Relaxed structures: R-3m AgScO2(01-12) on P42/mnm SnO2(110)

1 cell of AgScO2(01-12) on 1 of SnO2(110), with [2-1-10] along [001]; the film is strained by +4.0% and +0.2% in the plane and −1.7% along its normal. The learned potential PET-MAD placed the film on the substrate, for up to three pairs of terminations. DFT then relaxed up to 6 Å on each side of the interface, with the rest of the substrate held and the rest of the film rigid, and the same atoms of each slab alone.

The strained slab of R-3m AgScO2(01-12) alone (7 Ag, 14 O and 7 Sc atoms), relaxed in r2SCAN+rVV10:
28
Lattice="3.2048 0 0 0 6.7203 0 0 0 30.24" pbc="T T F"
O 1.6 0.414 7.038
Sc 3.203 1.554 7.491
Ag 1.6 5.102 7.487
O 1.6 3.009 7.79
O 3.203 1.479 9.51
Sc 1.6 2.839 9.899
Ag 3.202 6.153 9.987
O 3.203 4.107 10.418
O 1.6 2.471 11.969
Ag 1.601 0.39 12.508
Sc 3.204 3.749 12.509
O 1.603 5.03 13.048
O 3.203 3.295 14.578
Ag 3.204 1.214 15.117
Sc 1.602 4.573 15.119
O 0.001 5.854 15.657
O 1.6 4.119 17.187
Ag 1.601 2.038 17.727
Sc 3.204 5.397 17.728
O 1.603 6.678 18.266
O 0 5.054 19.816
Ag 3.202 3.006 20.254
Sc 1.603 6.319 20.335
O 0.002 0.955 20.729
O 1.602 6.15 22.443
Sc 0.004 0.878 22.748
Ag 1.604 4.058 22.78
O 1.606 2.016 23.21
